Relaxed structures from a DFT study of interstitial N at the Lomer edge dislocation in Si (Fd-3m)

They can include metastable forms and reference structures, such as a clean host or a free molecule. Learned potentials proposed many of the starting structures, and made any amorphous part.

The defect in the dipole's cell (NSi560, charge -1), relaxed in r2SCAN:
561
Lattice="19.118 -19.3038 -1.9265 19.1181 19.3038 1.9234 0 0 15.3992" pbc="T T T"
Si 26.755 -0.69 -0.061
Si 19.147 -17.243 -0.002
Si 21.184 -15.869 -0.002
Si 17.321 -15.843 -0.002
Si 15.879 -11.679 -0.001
Si 19.617 -11.746 -0.002
Si 23.466 -11.744 -0.003
Si 12.104 -11.555 -0.001
Si 21.548 -10.358 -0.002
Si 25.453 -10.385 -0.003
Si 10.187 -10.269 -0.001
Si 14.034 -10.294 -0.001
Si 17.774 -10.321 -0.001
Si 8.28 -6.452 0
Si 12.126 -6.456 -0.001
Si 15.837 -6.303 -0.001
Si 19.543 -6.203 -0.003
Si 23.407 -6.189 -0.005
Si 27.36 -6.068 -0.007
Si 31.281 -6.059 -0.005
Si 10.204 -5.223 0
Si 6.496 -5.003 0
Si 13.912 -5.009 -0.001
Si 17.6 -4.817 -0.001
Si 21.416 -4.826 -0.005
Si 25.308 -4.777 -0.01
Si 33.329 -4.741 -0.003
Si 29.324 -4.61 -0.011
Si 9.022 -1.228 -0.001
Si 11.408 -1.227 0.001
Si 5.41 -0.753 0
Si 1.524 -0.698 0.001
Si 15.021 -0.75 0.003
Si 18.905 -0.692 0.011
Si 22.747 -0.714 0.001
Si 35.871 -0.66 -0.002
Si 31.909 -0.543 0.001
Si 18.822 -18.589 1.923
Si 17.549 -14.488 1.921
Si 21.379 -14.499 1.921
Si 19.511 -13.114 1.921
Si 23.389 -13.146 1.921
Si 15.797 -12.994 1.921
Si 10.194 -8.992 1.927
Si 14.045 -9.006 1.923
Si 17.782 -8.985 1.923
Si 21.555 -8.968 1.922
Si 25.454 -8.954 1.922
Si 29.318 -8.946 1.922
Si 8.264 -7.725 1.925
Si 12.129 -7.732 1.924
Si 15.895 -7.62 1.924
Si 19.634 -7.57 1.923
Si 23.478 -7.587 1.922
Si 27.384 -7.508 1.922
Si 10.21 -3.977 1.924
Si 6.594 -3.702 1.924
Si 13.829 -3.705 1.924
Si 17.422 -3.457 1.923
Si 21.24 -3.464 1.923
Si 25.186 -3.399 1.922
Si 33.451 -3.343 1.922
Si 29.329 -3.166 1.922
Si 8.521 -2.461 1.924
Si 11.902 -2.465 1.924
Si 4.989 -2.086 1.925
Si 15.438 -2.089 1.923
Si 19.24 -2.054 1.923
Si 23.095 -2.067 1.923
Si 27.099 -1.975 1.922
Si 35.551 -2.017 1.922
Si 31.547 -1.908 1.922
Si 24.705 1.574 1.923
Si 7.947 1.901 1.923
Si 12.504 1.9 1.924
Si 3.919 2.027 1.924
Si 16.551 2.034 1.923
Si 20.517 2.08 1.923
Si 34.422 2.106 1.921
Si 27.268 2.365 1.922
Si 30.833 2.518 1.922
Si 10.22 3.111 1.924
N 23.89 3.098 1.925
Si 6.04 3.341 1.924
Si 14.41 3.35 1.924
Si 18.414 3.458 1.924
Si 22.223 3.668 1.923
Si 32.805 3.73 1.921
Si 29.032 3.946 1.923
Si 25.405 3.999 1.923
Si 8.262 7.471 1.924
Si 12.139 7.474 1.924
Si 16.044 7.571 1.924
Si 19.866 7.6 1.923
Si 23.602 7.657 1.923
Si 27.365 7.782 1.923
Si 10.202 8.913 1.923
Si 14.063 8.929 1.924
Si 17.943 8.983 1.924
Si 21.713 9.017 1.923
Si 25.444 9.044 1.923
Si 23.683 13.018 1.923
Si 16.106 13.143 1.924
Si 19.972 13.128 1.924
Si 18.104 14.509 1.924
Si 21.925 14.505 1.923
Si 19.179 -17.246 3.847
Si 21.202 -15.868 3.847
Si 17.365 -15.843 3.847
Si 15.878 -11.681 3.846
Si 19.617 -11.746 3.846
Si 23.466 -11.744 3.846
Si 12.098 -11.569 3.837
Si 21.548 -10.358 3.847
Si 25.453 -10.385 3.847
Si 14.028 -10.303 3.841
Si 17.773 -10.322 3.847
Si 12.126 -6.456 3.85
Si 15.837 -6.303 3.848
Si 19.543 -6.203 3.849
Si 10.204 -5.223 3.849
Si 6.497 -5.003 3.85
Si 13.913 -5.009 3.849
Si 17.6 -4.817 3.847
Si 33.328 -4.741 3.848
Si 9.022 -1.227 3.848
Si 11.408 -1.227 3.847
Si 5.41 -0.752 3.848
Si 1.524 -0.697 3.848
Si 15.021 -0.75 3.844
Si 18.904 -0.693 3.837
Si 22.747 -0.715 3.845
Si 35.87 -0.658 3.844
Si 31.909 -0.542 3.842
Si 7.552 0.553 3.848
Si 12.884 0.55 3.848
Si 3.594 0.674 3.849
Si 16.843 0.673 3.847
Si 20.739 0.711 3.847
Si 34.049 0.765 3.848
Si 30.436 1.248 3.839
Si 10.205 4.569 3.848
Si 6.169 4.737 3.848
Si 14.237 4.742 3.848
Si 18.129 4.819 3.847
Si 32.981 5.025 3.844
Si 29.244 5.218 3.834
Si 8.238 6.024 3.848
Si 12.172 6.027 3.846
Si 16.125 6.168 3.848
Si 31.182 6.45 3.83
Si 14.061 10.362 3.849
Si 23.61 11.708 3.85
Si 12.135 11.802 3.849
Si 19.871 11.763 3.849
Si 18.282 15.879 3.849
Si 22.116 15.86 3.848
Si 20.3 17.26 3.848
Si 10.192 -10.267 3.856
Si 8.28 -6.452 3.851
Si 23.407 -6.19 3.85
Si 27.36 -6.068 3.852
Si 31.28 -6.059 3.85
Si 21.416 -4.826 3.85
Si 25.308 -4.777 3.855
Si 29.324 -4.611 3.855
Si 26.755 -0.69 3.906
Si 28.054 1.216 3.854
Si 21.885 4.902 3.884
Si 25.587 5.118 3.93
Si 19.947 6.257 3.863
Si 23.645 6.384 3.882
Si 27.383 6.533 3.865
Si 21.719 10.348 3.851
Si 25.454 10.323 3.852
Si 17.95 10.366 3.853
Si 16.03 11.743 3.85
Si 24.678 0.549 3.994
Si 18.835 -18.588 5.773
Si 17.563 -14.487 5.772
Si 21.385 -14.499 5.772
Si 19.519 -13.112 5.772
Si 23.392 -13.145 5.771
Si 15.809 -12.994 5.772
Si 10.198 -8.99 5.781
Si 14.044 -9.012 5.768
Si 17.781 -8.987 5.773
Si 21.553 -8.97 5.773
Si 25.453 -8.956 5.774
Si 29.319 -8.949 5.774
Si 8.268 -7.723 5.778
Si 12.133 -7.731 5.776
Si 15.892 -7.624 5.77
Si 19.633 -7.571 5.774
Si 23.476 -7.591 5.775
Si 27.385 -7.512 5.775
Si 10.21 -3.974 5.772
Si 6.594 -3.699 5.772
Si 13.83 -3.701 5.771
Si 17.421 -3.454 5.768
Si 21.231 -3.457 5.774
Si 25.183 -3.388 5.784
Si 33.451 -3.338 5.77
Si 29.337 -3.167 5.794
Si 8.521 -2.46 5.772
Si 11.902 -2.462 5.772
Si 4.989 -2.083 5.773
Si 15.436 -2.084 5.771
Si 23.084 -2.053 5.786
Si 19.233 -2.041 5.768
Si 27.117 -1.984 5.83
Si 35.553 -2.013 5.77
Si 31.55 -1.899 5.774
Si 7.946 1.901 5.773
Si 12.476 1.898 5.772
Si 3.93 2.026 5.773
Si 16.477 2.022 5.771
Si 20.321 2.043 5.771
Si 24.1 2.071 5.763
Si 34.492 2.1 5.77
Si 27.598 2.462 5.781
Si 30.967 2.476 5.763
Si 10.211 3.11 5.772
Si 6.044 3.341 5.773
Si 14.37 3.349 5.773
Si 18.312 3.447 5.77
Si 22.113 3.467 5.756
Si 25.681 3.711 5.781
Si 32.892 3.721 5.767
Si 29.277 3.989 5.772
Si 8.263 7.471 5.773
Si 12.14 7.472 5.773
Si 16.044 7.569 5.774
Si 19.865 7.6 5.792
Si 23.6 7.68 5.804
Si 27.372 7.788 5.796
Si 10.203 8.912 5.773
Si 14.063 8.928 5.773
Si 17.943 8.981 5.782
Si 21.706 9.025 5.785
Si 25.45 9.051 5.785
Si 23.683 13.019 5.775
Si 16.106 13.144 5.776
Si 19.972 13.128 5.775
Si 18.104 14.51 5.774
Si 21.926 14.506 5.774
Si 19.185 -17.246 7.698
Si 21.206 -15.868 7.697
Si 17.374 -15.842 7.698
Si 15.881 -11.682 7.699
Si 19.619 -11.746 7.698
Si 23.467 -11.745 7.697
Si 12.114 -11.554 7.699
Si 21.549 -10.359 7.697
Si 25.453 -10.388 7.698
Si 10.187 -10.282 7.699
Si 14.04 -10.291 7.699
Si 17.775 -10.323 7.699
Si 12.131 -6.451 7.697
Si 8.284 -6.444 7.699
Si 15.835 -6.306 7.697
Si 19.541 -6.203 7.698
Si 23.401 -6.19 7.7
Si 27.357 -6.068 7.701
Si 31.283 -6.062 7.704
Si 10.209 -5.218 7.698
Si 6.498 -4.998 7.698
Si 13.916 -5.004 7.697
Si 17.598 -4.816 7.695
Si 21.411 -4.821 7.701
Si 25.301 -4.778 7.706
Si 33.326 -4.737 7.697
Si 29.327 -4.617 7.711
Si 9.019 -1.229 7.698
Si 11.403 -1.229 7.699
Si 5.414 -0.752 7.699
Si 15.002 -0.754 7.697
Si 1.532 -0.699 7.699
Si 18.867 -0.705 7.697
Si 22.73 -0.68 7.697
Si 35.888 -0.661 7.696
Si 26.667 -0.571 7.703
Si 31.943 -0.546 7.698
Si 7.552 0.553 7.698
Si 12.871 0.551 7.698
Si 3.6 0.674 7.699
Si 16.816 0.672 7.698
Si 20.685 0.704 7.697
Si 24.539 0.749 7.7
Si 34.076 0.768 7.697
Si 28.108 1.23 7.702
Si 30.488 1.246 7.696
Si 10.204 4.568 7.698
Si 6.171 4.736 7.698
Si 14.231 4.741 7.698
Si 18.118 4.813 7.698
Si 21.927 4.82 7.693
Si 25.59 5.028 7.7
Si 32.997 5.024 7.693
Si 29.292 5.238 7.698
Si 8.239 6.024 7.698
Si 12.17 6.027 7.698
Si 16.122 6.167 7.699
Si 19.977 6.204 7.697
Si 23.669 6.325 7.7
Si 27.375 6.478 7.699
Si 31.213 6.472 7.695
Si 25.457 10.328 7.709
Si 14.061 10.36 7.7
Si 17.949 10.366 7.706
Si 21.717 10.354 7.708
Si 16.029 11.743 7.702
Si 23.61 11.71 7.703
Si 12.136 11.8 7.701
Si 19.869 11.766 7.703
Si 18.282 15.883 7.697
Si 22.116 15.864 7.697
Si 20.301 17.264 7.696
Si 18.835 -18.588 9.624
Si 17.562 -14.487 9.624
Si 21.385 -14.499 9.623
Si 19.518 -13.113 9.623
Si 23.392 -13.146 9.622
Si 15.808 -12.995 9.626
Si 10.199 -8.989 9.616
Si 14.045 -9.01 9.629
Si 17.78 -8.986 9.623
Si 21.551 -8.972 9.623
Si 25.451 -8.956 9.622
Si 29.319 -8.951 9.622
Si 8.268 -7.722 9.619
Si 12.133 -7.729 9.62
Si 15.893 -7.62 9.626
Si 19.632 -7.572 9.623
Si 23.473 -7.592 9.623
Si 27.384 -7.514 9.623
Si 10.208 -3.975 9.624
Si 6.593 -3.7 9.624
Si 13.826 -3.704 9.624
Si 17.412 -3.459 9.622
Si 21.23 -3.447 9.622
Si 25.168 -3.373 9.622
Si 33.453 -3.339 9.622
Si 29.314 -3.139 9.621
Si 8.519 -2.461 9.623
Si 11.899 -2.463 9.624
Si 4.989 -2.084 9.624
Si 15.429 -2.086 9.623
Si 19.221 -2.048 9.623
Si 23.074 -2.033 9.622
Si 35.556 -2.013 9.622
Si 27.061 -1.922 9.622
Si 31.553 -1.9 9.622
Si 7.947 1.9 9.623
Si 12.472 1.898 9.624
Si 3.933 2.026 9.624
Si 16.47 2.022 9.623
Si 20.317 2.044 9.623
Si 24.096 2.086 9.623
Si 34.503 2.102 9.621
Si 27.604 2.47 9.622
Si 30.987 2.48 9.623
Si 10.209 3.109 9.623
Si 6.045 3.341 9.623
Si 14.365 3.349 9.624
Si 18.305 3.444 9.623
Si 22.115 3.466 9.623
Si 25.684 3.72 9.622
Si 32.907 3.727 9.622
Si 29.292 3.988 9.622
Si 8.263 7.469 9.624
Si 12.14 7.471 9.624
Si 16.044 7.567 9.624
Si 19.879 7.571 9.623
Si 23.606 7.639 9.623
Si 27.37 7.757 9.623
Si 10.204 8.909 9.624
Si 14.065 8.926 9.623
Si 17.954 8.966 9.624
Si 21.717 9.003 9.623
Si 25.45 9.027 9.623
Si 23.683 13.026 9.622
Si 16.103 13.149 9.623
Si 19.97 13.136 9.623
Si 18.101 14.515 9.622
Si 21.924 14.511 9.622
Si 19.179 -17.246 11.55
Si 21.201 -15.868 11.548
Si 17.365 -15.843 11.548
Si 19.615 -11.747 11.549
Si 23.466 -11.746 11.548
Si 21.547 -10.36 11.548
Si 25.452 -10.388 11.547
Si 10.192 -10.266 11.541
Si 17.772 -10.322 11.549
Si 8.28 -6.451 11.547
Si 12.126 -6.455 11.548
Si 19.541 -6.202 11.547
Si 23.401 -6.189 11.545
Si 27.358 -6.066 11.542
Si 31.283 -6.062 11.54
Si 10.204 -5.222 11.549
Si 6.497 -5.002 11.548
Si 13.912 -5.007 11.55
Si 21.411 -4.821 11.544
Si 25.301 -4.777 11.538
Si 33.328 -4.739 11.546
Si 29.328 -4.615 11.533
Si 9.019 -1.229 11.549
Si 5.413 -0.753 11.55
Si 15.002 -0.755 11.549
Si 18.866 -0.705 11.549
Si 22.729 -0.68 11.549
Si 35.888 -0.66 11.547
Si 26.667 -0.571 11.541
Si 31.943 -0.546 11.546
Si 7.552 0.553 11.549
Si 12.871 0.551 11.549
Si 3.6 0.674 11.549
Si 16.815 0.672 11.549
Si 20.685 0.703 11.548
Si 24.539 0.748 11.544
Si 34.076 0.768 11.546
Si 28.109 1.23 11.542
Si 30.488 1.246 11.549
Si 10.204 4.567 11.549
Si 6.171 4.736 11.549
Si 14.231 4.741 11.55
Si 18.118 4.813 11.549
Si 25.59 5.029 11.545
Si 29.292 5.238 11.547
Si 8.239 6.023 11.549
Si 12.17 6.025 11.549
Si 16.122 6.167 11.548
Si 19.977 6.204 11.549
Si 23.669 6.325 11.545
Si 27.376 6.478 11.547
Si 31.213 6.473 11.548
Si 25.457 10.328 11.536
Si 14.065 10.356 11.548
Si 17.949 10.367 11.541
Si 21.717 10.354 11.537
Si 16.029 11.744 11.545
Si 23.61 11.711 11.542
Si 12.141 11.793 11.549
Si 19.869 11.767 11.543
Si 18.284 15.882 11.549
Si 22.117 15.863 11.548
Si 20.302 17.263 11.548
Si 15.877 -11.681 11.55
Si 12.098 -11.569 11.56
Si 14.028 -10.301 11.555
Si 15.837 -6.301 11.55
Si 17.599 -4.812 11.551
Si 11.403 -1.23 11.55
Si 1.532 -0.699 11.55
Si 21.927 4.82 11.553
Si 32.996 5.023 11.551
Si 29.337 -3.167 13.45
Si 27.117 -1.984 13.414
Si 23.6 7.68 13.441
Si 27.372 7.789 13.449
Si 18.822 -18.59 13.473
Si 17.549 -14.488 13.474
Si 21.378 -14.499 13.474
Si 19.51 -13.114 13.474
Si 23.389 -13.146 13.473
Si 15.797 -12.993 13.476
Si 10.194 -8.991 13.471
Si 14.045 -9.006 13.474
Si 17.781 -8.985 13.473
Si 21.553 -8.969 13.472
Si 25.453 -8.955 13.47
Si 29.319 -8.948 13.47
Si 8.263 -7.725 13.473
Si 12.13 -7.731 13.473
Si 15.894 -7.62 13.474
Si 19.633 -7.57 13.471
Si 23.476 -7.59 13.47
Si 27.384 -7.511 13.468
Si 10.209 -3.977 13.474
Si 6.593 -3.702 13.474
Si 13.828 -3.702 13.476
Si 17.422 -3.452 13.478
Si 21.231 -3.457 13.471
Si 25.184 -3.388 13.46
Si 33.453 -3.34 13.473
Si 8.52 -2.462 13.474
Si 11.9 -2.464 13.475
Si 4.989 -2.085 13.474
Si 15.435 -2.084 13.475
Si 23.084 -2.053 13.459
Si 19.234 -2.04 13.478
Si 35.554 -2.015 13.471
Si 31.551 -1.9 13.469
Si 7.946 1.901 13.474
Si 12.476 1.898 13.475
Si 3.93 2.026 13.475
Si 16.478 2.022 13.476
Si 20.321 2.042 13.474
Si 24.1 2.072 13.481
Si 34.492 2.1 13.473
Si 27.598 2.462 13.463
Si 30.967 2.476 13.483
Si 10.211 3.109 13.475
Si 6.044 3.341 13.474
Si 14.37 3.349 13.475
Si 18.312 3.447 13.476
Si 22.113 3.467 13.489
Si 25.681 3.711 13.463
Si 32.892 3.721 13.477
Si 29.277 3.989 13.473
Si 8.263 7.47 13.474
Si 12.141 7.47 13.474
Si 16.045 7.567 13.473
Si 19.865 7.6 13.453
Si 10.204 8.909 13.474
Si 14.065 8.925 13.475
Si 17.943 8.981 13.464
Si 21.706 9.026 13.46
Si 25.45 9.051 13.46
Si 23.683 13.019 13.47
Si 16.106 13.146 13.472
Si 19.973 13.128 13.471
Si 18.105 14.511 13.473
Si 21.926 14.507 13.472
Si 24.677 0.55 15.251
Si 25.586 5.118 15.314
Si 12.884 0.55 15.399
Si 7.551 0.552 15.399
Si 3.594 0.673 15.399
Si 16.843 0.673 15.399
Si 20.739 0.712 15.398
Si 34.049 0.764 15.394
Si 28.054 1.216 15.389
Si 30.436 1.247 15.406
Si 10.206 4.569 15.399
Si 6.169 4.736 15.399
Si 14.237 4.742 15.4
Si 18.129 4.819 15.399
Si 21.886 4.902 15.361
Si 32.981 5.026 15.399
Si 29.243 5.218 15.41
Si 8.238 6.024 15.399
Si 12.172 6.026 15.401
Si 16.126 6.167 15.4
Si 19.948 6.257 15.383
Si 23.645 6.384 15.363
Si 27.383 6.534 15.38
Si 31.181 6.45 15.413
Si 21.719 10.349 15.394
Si 25.454 10.323 15.394
Si 14.062 10.36 15.397
Si 17.95 10.366 15.394
Si 16.03 11.743 15.396
Si 23.61 11.708 15.395
Si 12.137 11.8 15.396
Si 19.871 11.763 15.396
Si 18.283 15.88 15.399
Si 22.117 15.861 15.398
Si 20.301 17.262 15.398
